Relaxed point defects in GeSi3O8 (P3221)

Each is one defect in a periodic cell, named by the atoms that it adds and removes. Nearby atoms may have rearranged, and its site needn't be the most stable one. Unless it was free, the lattice is the bulk crystal's, which may come from another functional.

One interstitial F atom (FGe6O48Si18, charge -1), loosely relaxed in r2SCAN:
73
Lattice="4.9392 -8.5549 0 -4.9392 -8.5549 0 0 0 -10.9303" pbc="T T T"
Si -1.107 -10.496 -10.847
O -2.093 -6.028 -10.388
O 2.744 -5.974 -10.355
O 0.425 -1.661 -10.399
O 0.349 -10.347 -10.178
O 0.447 -15.324 -9.771
O 2.769 -11.215 -9.701
O -2.129 -11.033 -9.713
O 0.323 -6.808 -9.746
Si -1.173 -6.595 -9.178
Si 1.29 -2.324 -9.195
Ge 3.789 -6.588 -9.088
Si 1.337 -10.896 -9.02
O 0.687 -3.76 -8.788
O -1.716 -8.008 -8.615
O 3.331 -8.156 -8.489
O 0.757 -12.271 -8.396
O -1.153 -5.507 -7.99
O -3.682 -9.915 -7.893
O -1.155 -13.966 -7.79
O 1.429 -9.796 -7.848
Si -0.175 -4.304 -7.51
Ge -2.707 -8.604 -7.294
Si -0.175 -12.827 -7.195
Si 2.438 -8.69 -7.217
O -1.076 -3.074 -7.003
O 1.54 -7.45 -6.688
O -3.755 -7.332 -6.718
O -1.068 -11.632 -6.584
O 0.929 -4.92 -6.504
O 0.754 -13.43 -6.01
O 3.345 -9.258 -6.042
O -1.661 -9.135 -5.997
Si 1.39 -6.21 -5.666
Si 1.278 -14.86 -5.461
Si -1.108 -10.531 -5.397
Ge -1.07 -2.321 -5.369
O 2.807 -5.827 -4.971
O -2.167 -6.205 -4.913
O 0.367 -10.274 -4.81
F -0.793 -4.043 -4.771
O 0.541 -1.798 -4.829
O 0.374 -6.65 -4.49
O 0.386 -15.389 -4.219
O -2.004 -11.066 -4.163
O 2.775 -10.779 -3.974
Si -1.061 -6.506 -3.782
Si -3.508 -10.867 -3.595
Ge 3.717 -6.498 -3.636
Si 1.259 -10.731 -3.54
O -1.427 -7.953 -3.117
O 3.033 -7.985 -3.052
O 0.709 -12.153 -2.974
O 0.985 -3.687 -2.873
O -1.013 -5.463 -2.546
O -3.548 -9.744 -2.421
O -1.162 -13.908 -2.31
O 1.133 -9.659 -2.316
Si -0.14 -4.28 -1.881
Si -0.181 -12.746 -1.765
Ge -2.504 -8.48 -1.848
Si 2.137 -8.5 -1.811
O -1.168 -3.136 -1.372
O -3.577 -7.209 -1.302
O 1.268 -7.283 -1.219
O -1.084 -11.578 -1.116
O 0.784 -13.332 -0.595
O 3.103 -9.02 -0.614
O 0.653 -4.85 -0.584
O -1.557 -9.051 -0.484
Ge 3.749 -10.543 -0.055
Si 1.353 -14.74 -0.048
Si 1.253 -6.222 0

One interstitial F atom (FGe6O48Si18, charge +1), loosely relaxed in r2SCAN:
73
Lattice="4.9392 -8.5549 0 -4.9392 -8.5549 0 0 0 -10.9303" pbc="T T T"
Ge 3.74 -10.596 -10.928
O -2.094 -6.091 -10.414
O 2.803 -5.952 -10.354
O 0.336 -10.374 -10.261
O 0.416 -1.785 -10.259
O 0.356 -6.851 -9.865
O -2.082 -11.241 -9.829
O 0.475 -15.357 -9.688
O 2.754 -11.2 -9.62
Si -1.119 -6.647 -9.257
Si 1.373 -2.605 -9.287
Ge -1.134 -15.126 -9.058
Si 1.272 -10.894 -9.048
O -1.656 -8.104 -8.7
O 0.768 -3.907 -8.611
O 3.165 -8.111 -8.541
O 0.694 -12.261 -8.409
O -1.089 -5.618 -8.006
F -3.382 -10.173 -7.932
O 1.288 -9.778 -7.874
O -1.113 -14.015 -7.691
Si -0.208 -4.411 -7.398
Si 2.233 -8.597 -7.307
Ge -2.557 -8.529 -7.289
Si -0.221 -12.766 -7.18
O -4.228 -7.947 -7
O -1.161 -3.214 -6.875
O 1.329 -7.389 -6.732
O -3.248 -6.809 -6.733
O -1.163 -11.569 -6.634
O 0.712 -4.913 -6.177
O 3.164 -9.117 -6.089
O 0.718 -13.165 -5.899
O -1.662 -9.103 -5.94
Si 1.291 -6.284 -5.549
Ge -1.174 -2.093 -5.515
Si -1.14 -10.552 -5.371
Si 1.382 -14.491 -5.299
O 2.762 -5.969 -4.958
O 0.461 -1.868 -4.944
O 0.336 -10.352 -4.764
O -2.077 -5.794 -4.721
O 0.322 -6.805 -4.365
O 0.447 -15.348 -4.327
O 2.78 -11.217 -4.194
O -2.105 -11.089 -4.196
Si -1.099 -6.557 -3.652
Ge 3.767 -6.581 -3.667
Si 1.317 -2.373 -3.659
Si 1.314 -10.901 -3.588
O -1.691 -7.991 -3.196
O 3.22 -8.133 -3.098
O 0.759 -3.77 -3.071
O 0.775 -12.312 -3.003
O -3.703 -9.853 -2.444
O 1.368 -9.802 -2.391
O -0.991 -5.593 -2.371
O -1.153 -13.998 -2.342
Ge -2.667 -8.574 -1.861
Si -0.16 -12.845 -1.793
Si 2.285 -8.582 -1.848
Si -0.135 -4.336 -1.843
O -1.048 -11.612 -1.258
O -3.691 -7.297 -1.257
O 1.417 -7.333 -1.297
O -1.154 -3.206 -1.294
O 0.757 -13.395 -0.573
O 3.21 -9.056 -0.6
O 0.814 -4.84 -0.629
O -1.654 -9.152 -0.545
Si 1.356 -6.266 -0.073
Si 1.326 -14.803 -0.02
Si -1.099 -10.578 -0.029

One interstitial F atom (FGe6O48Si18, atomic moments summing to 0.9 μB), loosely relaxed in r2SCAN:
73
Lattice="4.9392 -8.5549 0 -4.9392 -8.5549 0 0 0 -10.9303" pbc="T T T"
Si -1.081 -10.525 -10.845
O -2.071 -6.11 -10.425
O 2.785 -5.869 -10.378
O 0.463 -1.771 -10.409
O 0.377 -10.338 -10.187
O 0.376 -6.753 -9.751
O 0.458 -15.346 -9.749
O 2.797 -11.212 -9.69
O -2.081 -11.103 -9.714
Si -1.133 -6.6 -9.196
Si 1.345 -2.376 -9.185
Ge -1.145 -15.091 -9.106
Si 1.354 -10.901 -9.027
O 0.782 -3.808 -8.691
O -1.612 -8.024 -8.601
O 3.232 -8.087 -8.537
O 0.778 -12.279 -8.409
O -1.159 -5.48 -8.029
O -3.639 -9.913 -7.922
O -1.141 -13.964 -7.767
O 1.424 -9.81 -7.834
Si -0.185 -4.31 -7.484
Ge -2.649 -8.612 -7.316
Si 2.347 -8.607 -7.275
Si -0.135 -12.836 -7.195
O -1.071 -3.042 -7.015
O 1.426 -7.403 -6.711
O -3.702 -7.339 -6.748
O -1.022 -11.642 -6.571
O 0.729 -4.895 -6.28
O 3.29 -9.123 -6.066
O 0.809 -13.435 -6.017
O -1.658 -9.156 -5.977
Si 1.33 -6.23 -5.599
Si -3.604 -6.316 -5.489
Ge -1.073 -2.144 -5.492
Si -1.107 -10.552 -5.389
O 2.794 -5.872 -4.995
O -2.097 -6.245 -4.935
O 0.544 -1.85 -4.892
O 0.373 -10.288 -4.774
F -1.48 -3.765 -4.645
O 0.396 -6.736 -4.38
O 0.428 -15.404 -4.256
O -2.014 -11.109 -4.167
O 2.835 -10.522 -3.904
Ge -1.178 -15.051 -3.677
Si -1.077 -6.615 -3.736
Si -3.532 -10.932 -3.629
Si 1.223 -10.673 -3.471
O -1.494 -8.048 -3.102
O 3.104 -7.982 -3.038
O 0.85 -3.769 -3.033
O 0.852 -12.135 -2.926
O -1.067 -5.518 -2.542
O -1.109 -13.861 -2.395
O -3.594 -9.854 -2.418
O 1.155 -9.579 -2.294
Si -0.192 -4.312 -1.915
Si -0.114 -12.759 -1.766
Ge -2.572 -8.57 -1.825
Si 2.205 -8.449 -1.776
O -1.199 -3.139 -1.414
O -3.636 -7.288 -1.293
O 1.344 -7.222 -1.215
O -1.01 -11.572 -1.146
O 0.813 -13.385 -0.6
O 3.154 -9.026 -0.6
O 0.655 -4.804 -0.621
O -1.595 -9.095 -0.468
Ge -1.165 -2.018 -0.063
Si -3.579 -6.248 -0.049
Si 1.293 -6.151 -0.006

One interstitial F atom (FGe6O48Si18, charge +2, atomic moments summing to 0.9 μB), loosely relaxed in r2SCAN:
73
Lattice="4.9392 -8.5549 0 -4.9392 -8.5549 0 0 0 -10.9303" pbc="T T T"
O -2.09 -6.077 -10.432
O 2.798 -5.963 -10.375
O 0.345 -10.358 -10.266
O 0.433 -1.796 -10.301
O 0.362 -6.836 -9.858
O -2.066 -11.24 -9.808
O 0.495 -15.342 -9.67
O 2.774 -11.202 -9.633
Si -1.118 -6.624 -9.275
Si 1.368 -2.629 -9.323
Ge -1.128 -15.096 -9.079
Si 1.294 -10.882 -9.067
O -1.663 -8.099 -8.741
O 0.75 -3.904 -8.617
O 3.257 -8.096 -8.486
O 0.707 -12.239 -8.417
O -1.116 -5.622 -8.003
F -3.414 -10.154 -7.949
O 1.324 -9.754 -7.9
O -1.112 -13.993 -7.708
Si -0.226 -4.409 -7.402
Ge -2.483 -8.634 -7.345
Si 2.259 -8.588 -7.297
Si -0.223 -12.743 -7.207
O -4.151 -7.898 -6.969
O -1.179 -3.216 -6.874
O 1.342 -7.388 -6.734
O -1.161 -11.553 -6.64
O -3.21 -6.888 -6.609
O 0.695 -4.917 -6.186
O 3.194 -9.112 -6.081
O 0.73 -13.167 -5.937
O -1.677 -9.117 -5.921
Si 1.284 -6.278 -5.552
Ge -1.167 -2.107 -5.507
Si -1.13 -10.571 -5.351
Si 1.349 -14.436 -5.213
O 2.749 -5.956 -4.954
O 0.475 -1.867 -4.957
O 0.349 -10.36 -4.765
O -2.085 -5.805 -4.706
O 0.313 -6.817 -4.375
O 0.409 -15.319 -4.293
O 2.78 -11.231 -4.192
O -2.098 -11.102 -4.183
Si 1.319 -2.379 -3.661
Si 1.314 -10.915 -3.579
Si -1.095 -6.581 -3.639
Ge 3.716 -6.571 -3.637
O -1.694 -8.006 -3.184
O 3.193 -8.138 -3.099
O 0.753 -3.781 -3.092
O 0.761 -12.334 -3.018
O -3.711 -9.864 -2.446
O 1.362 -9.825 -2.378
O -1.006 -5.591 -2.377
O -1.19 -13.986 -2.32
Si -0.142 -4.331 -1.857
Si -0.177 -12.842 -1.791
Ge -2.681 -8.587 -1.849
Si 2.267 -8.594 -1.842
O -1.049 -11.598 -1.258
O -3.7 -7.299 -1.257
O 1.39 -7.345 -1.303
O -1.157 -3.197 -1.319
O 0.741 -13.396 -0.573
O 3.197 -9.047 -0.59
O 0.806 -4.843 -0.643
O -1.671 -9.149 -0.528
Si 1.346 -6.271 -0.089
Si 1.328 -14.798 -0.03
Si -1.093 -10.571 -0.025
Ge 3.745 -10.593 -0.019

One interstitial Mg atom (Ge6MgO48Si18, charge +2), loosely relaxed in r2SCAN:
73
Lattice="4.9392 -8.5549 0 -4.9392 -8.5549 0 0 0 -10.9303" pbc="T T T"
Si -1.146 -10.389 -10.752
O -2.092 -6.121 -10.463
O 2.733 -6.053 -10.387
O 0.471 -1.75 -10.361
O 0.309 -10.095 -10.114
O 0.307 -7.016 -9.933
O 0.474 -15.361 -9.681
O 2.732 -11.06 -9.656
O -2.091 -10.985 -9.582
Si -1.147 -6.719 -9.294
Ge 3.778 -6.597 -9.106
Si 1.312 -2.338 -9.106
Si 1.282 -10.774 -9.006
O -1.782 -8.058 -8.628
O 0.75 -3.782 -8.649
O 0.657 -12.174 -8.501
O 3.318 -8.145 -8.429
O -1.033 -5.654 -8.087
O -1.19 -13.977 -7.807
O -3.755 -9.916 -7.801
O 1.437 -9.8 -7.702
Si -0.192 -4.423 -7.514
Si -0.195 -12.814 -7.296
Ge -2.677 -8.655 -7.261
Si 2.379 -8.595 -7.198
O -1.284 -3.324 -6.987
O -1.084 -11.695 -6.557
O 1.552 -7.356 -6.604
O -3.77 -7.597 -6.301
O 0.866 -13.439 -6.219
O 0.684 -4.874 -6.233
O -1.582 -9.167 -5.995
O 3.344 -9.16 -5.948
Ge -1.269 -2.334 -5.587
Si 1.363 -14.74 -5.458
Si 1.325 -6.174 -5.532
Si -1.089 -10.584 -5.396
O -2.087 -6.027 -4.908
O 2.737 -5.689 -4.88
O 0.341 -1.946 -4.895
O 0.378 -10.389 -4.765
Mg 4.898 -8.553 -4.558
O 0.381 -6.724 -4.349
O 0.345 -15.161 -4.215
O 2.734 -11.426 -4.234
O -2.09 -11.084 -4.208
Si -1.087 -6.529 -3.718
Si 1.361 -2.369 -3.655
Si 1.324 -10.937 -3.581
Ge -1.266 -14.777 -3.524
O 3.347 -7.95 -3.163
O -1.582 -7.945 -3.119
O 0.684 -12.235 -2.878
O 0.865 -3.673 -2.897
O -3.77 -9.516 -2.808
O -1.081 -5.418 -2.557
O 1.553 -9.753 -2.511
O -1.288 -13.783 -2.128
Ge -2.676 -8.457 -1.853
Si 2.38 -8.516 -1.915
Si -0.195 -4.296 -1.818
Si -0.196 -12.686 -1.6
O 1.439 -7.309 -1.413
O -3.752 -7.192 -1.313
O -1.19 -3.134 -1.308
O -1.038 -11.454 -1.03
O 3.318 -8.965 -0.683
O 0.659 -4.936 -0.613
O 0.743 -13.328 -0.463
O -1.78 -9.048 -0.484
Si 1.282 -6.336 -0.108
Si 1.311 -14.77 -0.007
Ge 3.775 -10.514 -0.007

One interstitial Mg atom (Ge6MgO48Si18), loosely relaxed in r2SCAN:
73
Lattice="4.9392 -8.5549 0 -4.9392 -8.5549 0 0 0 -10.9303" pbc="T T T"
Si 1.35 -14.659 -10.892
Si -1.117 -10.377 -10.777
O 0.488 -1.744 -10.356
O -2.097 -5.966 -10.307
O 2.65 -5.965 -10.298
O 0.394 -10.208 -10.237
O 0.27 -6.921 -9.91
O 0.412 -15.352 -9.753
O 2.816 -11.153 -9.727
O -2.056 -10.858 -9.545
Si -1.139 -6.62 -9.198
Si 1.335 -10.923 -9.136
Si -3.602 -10.834 -9.088
Ge 3.745 -6.573 -9.098
O 0.691 -12.284 -8.573
O -1.828 -7.955 -8.601
O 0.83 -3.737 -8.619
O 3.219 -8.109 -8.427
O -0.965 -5.574 -7.987
O -1.171 -13.926 -7.835
O 1.424 -9.968 -7.845
O -3.767 -9.851 -7.793
Si -0.01 -4.42 -7.421
Si -0.15 -12.808 -7.298
Si 2.179 -8.663 -7.314
Ge -2.726 -8.556 -7.236
O 1.01 -7.624 -6.904
O -1.006 -3.319 -6.767
O -1.023 -11.649 -6.585
O -3.848 -7.486 -6.368
O 0.977 -5.014 -6.302
O 0.929 -13.381 -6.229
O -1.555 -9.102 -6.062
O 3.082 -9.246 -6.04
Si 1.38 -6.498 -5.762
O 2.936 -6.721 -5.566
Ge -1.292 -2.261 -5.455
Si 1.328 -14.697 -5.393
Si -1.143 -10.53 -5.43
O -2.052 -6.074 -4.977
Mg 4.24 -8.036 -4.879
O 0.268 -10.357 -4.677
O 0.134 -1.523 -4.648
O 0.441 -6.766 -4.451
O -2.294 -10.956 -4.373
O 0.328 -15.022 -4.182
O 2.613 -11.476 -4.234
Si -1.025 -6.57 -3.815
Si 1.26 -2.18 -3.603
Ge -1.504 -14.326 -3.532
Si 1.251 -10.911 -3.521
O -1.535 -7.973 -3.173
O 3.262 -7.776 -3.148
O 0.748 -3.606 -3.072
O 0.602 -12.175 -2.783
O -1.026 -5.462 -2.638
O 1.579 -9.716 -2.5
O -3.609 -9.676 -2.393
Si 2.42 -8.436 -1.951
Si -0.182 -4.293 -1.927
O -0.993 -14.065 -1.765
Ge -2.564 -8.39 -1.81
Si -0.182 -12.737 -1.469
O -1.173 -3.146 -1.369
O 1.389 -7.358 -1.317
O -3.543 -7.059 -1.276
O -1.132 -11.514 -0.984
O 3.347 -8.957 -0.705
O 0.695 -4.906 -0.719
O -1.606 -8.965 -0.462
O 0.907 -13.145 -0.332
Si 1.261 -6.299 -0.106
Ge -1.121 -1.96 -0.081

One interstitial Mg atom (Ge6MgO48Si18, charge -2), loosely relaxed in r2SCAN:
73
Lattice="4.9392 -8.5549 0 -4.9392 -8.5549 0 0 0 -10.9303" pbc="T T T"
Si -1.045 -10.426 -10.55
O -2.145 -6.386 -10.644
O 2.819 -6.1 -10.461
O 0.449 -1.581 -10.362
O 0.391 -7.031 -10.148
O 0.395 -10.078 -9.899
O 0.446 -15.524 -9.68
O 2.823 -11.009 -9.582
Si -1.048 -6.686 -9.494
O -2.141 -10.73 -9.401
Ge 3.764 -6.659 -9.103
Si -3.667 -10.463 -8.982
Si 1.383 -10.819 -8.871
O -0.841 -5.255 -8.779
O -1.47 -7.966 -8.622
O 0.795 -12.28 -8.479
O 3.146 -8.114 -8.365
O 0.688 -3.234 -8.312
O -1.178 -13.951 -7.891
O -3.787 -9.241 -7.93
Si -0.323 -4.286 -7.616
O 1.47 -9.906 -7.545
Si -0.205 -12.795 -7.313
Ge -2.596 -8.119 -7.214
Si 2.371 -8.667 -7.031
O -2.327 -6.36 -6.866
O -1.523 -3.499 -6.872
O -1.085 -11.556 -6.807
O 0.579 -5.082 -6.547
O 1.437 -7.521 -6.414
O 0.61 -13.391 -6.05
O -1.655 -9.067 -6.064
O 3.371 -9.238 -5.901
O -4.103 -7.601 -5.847
Si -3.423 -6.123 -5.688
Si -1.37 -10.561 -5.567
Si 1.073 -6.214 -5.525
Ge -1.075 -2.55 -5.356
O -2.657 -11.207 -4.821
O 2.31 -5.684 -4.681
O -0.106 -10.492 -4.589
Mg 4.677 -8.553 -4.56
O -0.138 -6.617 -4.543
O 2.34 -11.439 -4.415
O -2.689 -5.922 -4.271
Ge -1.088 -14.554 -3.767
Si 1.093 -10.898 -3.592
Si -1.383 -6.553 -3.544
Si -3.42 -10.987 -3.424
O -4.089 -9.503 -3.286
O 3.385 -7.867 -3.205
O 0.601 -3.713 -3.071
O -1.645 -8.047 -3.036
O 1.453 -9.589 -2.706
O 0.58 -12.023 -2.572
O -1.089 -5.551 -2.313
O -1.523 -13.605 -2.247
O -2.349 -10.752 -2.222
Si 2.38 -8.441 -2.082
Ge -2.594 -8.99 -1.89
Si -0.208 -4.313 -1.806
O 1.473 -7.206 -1.571
Si -0.319 -12.822 -1.504
O -3.794 -7.876 -1.178
O -1.178 -3.157 -1.221
O 0.689 -13.881 -0.811
O 3.148 -8.994 -0.744
O 0.794 -4.831 -0.643
O -1.467 -9.141 -0.483
O -0.833 -11.856 -0.337
Si 1.38 -6.291 -0.246
Si -3.672 -6.65 -0.132
Ge 3.769 -10.45 -0.009

One interstitial Mg atom (Ge6MgO48Si18, charge -1, atomic moments summing to 0.7 μB), loosely relaxed in r2SCAN:
73
Lattice="4.9392 -8.5549 0 -4.9392 -8.5549 0 0 0 -10.9303" pbc="T T T"
Si 1.324 -14.632 -10.915
Si -1.107 -10.366 -10.757
O -2.122 -6 -10.322
O 2.609 -5.972 -10.289
O 0.438 -1.708 -10.296
O 0.385 -10.211 -10.175
O 0.241 -6.959 -9.954
O 0.364 -15.281 -9.776
O 2.788 -11.203 -9.765
O -2.098 -10.903 -9.588
Si -1.174 -6.71 -9.24
Si 1.343 -10.949 -9.106
Ge 3.706 -6.563 -9.08
Si 1.307 -2.325 -9.078
O -1.871 -8.052 -8.662
O 0.78 -3.791 -8.656
O 0.66 -12.304 -8.572
O 3.246 -8.12 -8.418
O -0.983 -5.717 -8.005
O -1.22 -13.906 -7.822
O 1.472 -10.003 -7.826
O -3.744 -9.931 -7.75
Si -0.129 -4.464 -7.477
Si -0.185 -12.794 -7.284
Si 2.271 -8.738 -7.257
Ge -2.743 -8.58 -7.241
O -1.252 -3.412 -6.989
O 1.073 -7.698 -6.885
O -1.042 -11.615 -6.583
O -3.843 -7.439 -6.46
O 0.886 -5.054 -6.357
O 0.877 -13.37 -6.21
O -1.563 -9.07 -6.053
O 3.217 -9.321 -6.048
Si 1.348 -6.513 -5.786
O 2.902 -6.701 -5.519
Ge -1.01 -2.408 -5.48
Si 1.298 -14.704 -5.417
Si -1.136 -10.496 -5.413
O -2.089 -6.082 -4.978
Mg 4.185 -8.076 -4.814
O 0.292 -10.305 -4.709
O 0.405 -6.778 -4.474
O 0.254 -1.213 -4.406
O 2.659 -11.414 -4.293
O -2.256 -10.915 -4.326
O 0.302 -15.036 -4.208
Si -1.048 -6.552 -3.823
Si 1.317 -10.887 -3.594
Ge -1.508 -14.306 -3.537
Si -3.63 -10.64 -3.525
O -1.549 -7.941 -3.141
O 3.239 -7.716 -3.103
O 0.772 -3.548 -3.076
O 0.622 -12.138 -2.843
O -1.015 -5.422 -2.669
O 1.584 -9.706 -2.519
O -3.428 -9.803 -2.154
Si -0.165 -4.253 -1.959
Si 2.397 -8.429 -1.947
O -0.948 -14.022 -1.769
Ge -2.513 -8.378 -1.738
Si -0.135 -12.683 -1.515
O -1.157 -3.121 -1.379
O 1.354 -7.358 -1.324
O -3.565 -7.072 -1.271
O -1.073 -11.463 -1.002
O 3.316 -8.948 -0.69
O 0.685 -4.901 -0.74
O 0.964 -13.104 -0.383
O -1.522 -8.905 -0.391
Ge 3.8 -10.508 -0.077
Si 1.23 -6.297 -0.119

One interstitial Mg atom (Ge6MgO48Si18, charge +1, atomic moments summing to 0.7 μB), loosely relaxed in r2SCAN:
73
Lattice="4.9392 -8.5549 0 -4.9392 -8.5549 0 0 0 -10.9303" pbc="T T T"
Si 1.334 -14.662 -10.9
Si -1.132 -10.356 -10.776
O 0.391 -10.22 -10.258
O 2.668 -5.967 -10.316
O -2.111 -5.938 -10.326
O 0.483 -1.756 -10.346
O 0.265 -6.925 -9.937
O 0.422 -15.347 -9.737
O 2.798 -11.17 -9.709
O -2.053 -10.842 -9.535
Si -1.146 -6.607 -9.225
Si 1.31 -10.931 -9.138
Si -3.6 -10.834 -9.08
Ge 3.747 -6.584 -9.106
O 0.655 -12.293 -8.582
O -1.843 -7.935 -8.612
O 0.859 -3.745 -8.603
O 3.234 -8.138 -8.461
O -0.939 -5.587 -7.994
O -1.172 -13.992 -7.783
O 1.385 -9.955 -7.847
O -3.781 -9.845 -7.788
Si -0.01 -4.416 -7.423
Si -0.175 -12.819 -7.301
Si 2.206 -8.688 -7.344
Ge -2.728 -8.556 -7.25
O 1.169 -7.565 -6.843
O -1.029 -3.313 -6.804
O -1.047 -11.661 -6.59
O -3.852 -7.497 -6.335
O 0.955 -4.981 -6.258
O 0.911 -13.374 -6.219
O 3.124 -9.221 -6.058
O -1.561 -9.099 -6.071
Si 1.37 -6.439 -5.688
Ge -1.286 -2.27 -5.476
Si 1.356 -14.681 -5.41
Si -1.149 -10.529 -5.442
O 2.941 -6.555 -5.308
O -2.042 -6.055 -4.974
Mg 4.371 -8.12 -4.931
O 0.272 -10.342 -4.709
O 0.151 -1.553 -4.666
O -2.276 -10.979 -4.365
O 0.431 -6.761 -4.406
O 2.608 -11.475 -4.262
O 0.361 -15.035 -4.171
Si -1.047 -6.565 -3.784
Ge -1.368 -14.545 -3.556
Si 1.25 -10.898 -3.553
Si 1.272 -2.206 -3.6
O -1.578 -7.968 -3.173
O 3.356 -7.821 -3.116
O 0.758 -3.636 -3.079
O 0.582 -12.158 -2.814
O -1.049 -5.459 -2.613
O 1.597 -9.702 -2.537
O -3.626 -9.686 -2.401
O -1.122 -13.979 -1.86
Si 2.433 -8.457 -1.929
Si -0.186 -4.29 -1.919
Ge -2.592 -8.398 -1.802
Si -0.229 -12.685 -1.511
O -1.172 -3.135 -1.372
O 1.427 -7.331 -1.35
O -3.59 -7.069 -1.282
O -1.169 -11.477 -1.006
O 3.331 -8.973 -0.675
O 0.696 -4.899 -0.715
O -1.621 -8.939 -0.452
O 0.813 -13.182 -0.375
Si 1.267 -6.292 -0.117
Ge -1.127 -1.979 -0.057

One interstitial C atom (CGe6O48Si18, charge +2), loosely relaxed in r2SCAN:
73
Lattice="4.9392 -8.5549 0 -4.9392 -8.5549 0 0 0 -10.9303" pbc="T T T"
Si 1.279 -14.765 -10.896
O 0.358 -2.056 -10.562
O -2.14 -6.044 -10.353
O 2.765 -5.842 -10.308
O 0.154 -10.355 -10.131
Si 1.179 -3.348 -10.085
O -2.234 -11.455 -10.003
O 0.319 -6.77 -9.932
O 2.651 -11.108 -9.672
O 0.431 -15.377 -9.649
Si -1.131 -6.626 -9.253
Ge -1.164 -15.061 -9.016
Si 1.192 -10.865 -9.005
O -1.554 -8.105 -8.672
O 0.667 -3.978 -8.715
O 3.118 -8.043 -8.522
O 0.719 -12.265 -8.362
O 0.18 -1.256 -8.053
O -1.094 -5.694 -7.928
O 1.266 -9.749 -7.834
O -1.159 -13.954 -7.665
C -3.762 -9.479 -7.673
Si -0.209 -4.436 -7.409
Si 2.23 -8.587 -7.27
Si -0.183 -12.776 -7.124
Ge -2.212 -8.262 -7.077
O -1.191 -3.279 -6.848
O 1.349 -7.385 -6.663
O -1.08 -11.546 -6.559
O -3.364 -7.07 -6.606
O 0.779 -4.883 -6.222
O 3.224 -9.14 -6.113
O 0.776 -13.279 -5.909
O -1.369 -9.027 -5.81
Si 1.357 -6.227 -5.529
Ge -1.154 -2.127 -5.512
Si -0.996 -10.54 -5.296
Si -3.499 -6.062 -5.308
O 2.832 -5.888 -4.965
O 0.533 -1.905 -5.048
O 0.486 -10.429 -4.703
O -2.037 -5.85 -4.656
O 0.405 -6.725 -4.321
O 0.503 -15.344 -4.218
O -2.038 -11.003 -4.154
O 2.922 -11.186 -4.084
Ge -1.125 -15.059 -3.655
Si -3.573 -10.826 -3.695
Si -1.015 -6.542 -3.592
Si 1.435 -10.914 -3.491
O -1.548 -7.965 -3.052
O 3.196 -8.049 -3.129
O 0.814 -3.634 -2.983
O 0.918 -12.323 -2.895
O -3.748 -9.68 -2.567
O -1.144 -13.924 -2.321
O 1.419 -9.761 -2.333
O -0.824 -5.581 -2.29
Si 2.286 -8.475 -1.875
Si -0.184 -4.192 -1.865
Si -0.127 -12.798 -1.758
Ge -2.689 -8.503 -1.834
O -1.338 -3.206 -1.354
O -0.996 -11.508 -1.328
O 1.438 -7.172 -1.347
O -3.698 -7.208 -1.242
O 3.196 -8.925 -0.594
O 0.677 -13.35 -0.457
O -1.822 -9.167 -0.456
O 0.826 -4.57 -0.435
Ge 3.592 -10.537 -0.083
Si 1.37 -6.214 -0.067
Si -1.201 -10.593 -0.022

One interstitial C atom (CGe6O48Si18, charge +4), loosely relaxed in r2SCAN:
73
Lattice="4.9392 -8.5549 0 -4.9392 -8.5549 0 0 0 -10.9303" pbc="T T T"
Si 1.256 -14.834 -10.923
Si -1.2 -10.515 -10.903
O -2.096 -6.251 -10.604
O 2.811 -5.915 -10.488
O 0.324 -10.686 -10.392
O 0.383 -1.33 -10.218
O -2.26 -11.115 -9.855
O 0.381 -6.741 -9.732
O 0.485 -15.308 -9.589
O 2.841 -11.315 -9.481
Si -1.168 -6.587 -9.302
Si 1.183 -10.966 -9.066
Si -3.652 -10.701 -9.123
Ge 3.757 -6.509 -9.142
O 0.349 -3.409 -8.677
O 3.118 -8.058 -8.633
O -1.52 -7.948 -8.519
O 0.74 -12.296 -8.306
O -1.436 -5.282 -8.349
Si -1.18 -3.72 -8.32
O 1.205 -9.722 -8.03
O -1.275 -13.962 -7.78
O -3.382 -9.909 -7.761
Si 2.087 -8.455 -7.489
Ge -2.434 -8.566 -7.17
Si -0.23 -12.922 -7.144
O 1.225 -7.216 -6.881
O -1.645 -3.203 -6.858
O -3.565 -7.399 -6.569
O -1.101 -11.707 -6.502
O 2.895 -9.021 -6.163
O 0.988 -4.753 -6.12
O 0.715 -13.496 -5.97
O -1.36 -9.154 -5.877
Ge 2.649 -10.656 -5.69
C 0.909 -3.638 -5.688
Si 1.442 -6.412 -5.515
Si -0.885 -10.596 -5.365
Si -3.543 -6.295 -5.393
O 0.792 -2.555 -5.327
O 0.78 -10.599 -4.954
O 2.926 -6.185 -5.003
O -2.039 -5.966 -4.906
O 0.403 -6.694 -4.369
O 0.583 -15.42 -4.102
O -1.569 -11.092 -3.976
O 2.976 -11.094 -4.028
Si -1.056 -6.4 -3.703
Ge -1.061 -15.231 -3.587
Si 1.474 -10.915 -3.388
O -1.5 -7.765 -2.98
O 3.233 -8.121 -2.87
O 0.869 -12.257 -2.796
O 1.275 -3.762 -2.778
Si -2.514 -11.206 -2.687
O -0.929 -5.179 -2.665
O -1.203 -13.889 -2.453
O 1.216 -9.676 -2.418
O -3.253 -9.864 -2.266
Si -0.188 -12.878 -1.755
Si -0.012 -4.175 -1.829
Si 2.124 -8.492 -1.749
Ge -2.521 -8.363 -1.715
O -1.303 -11.562 -1.392
O -0.982 -2.942 -1.352
O 1.251 -7.226 -1.284
O -3.843 -7.326 -1.233
O 0.603 -13.403 -0.468
O 0.626 -4.786 -0.488
O 2.799 -9.094 -0.383
O -1.466 -9.011 -0.44
Ge 3.836 -10.416 -0.001
Si 1.282 -6.189 -0.026
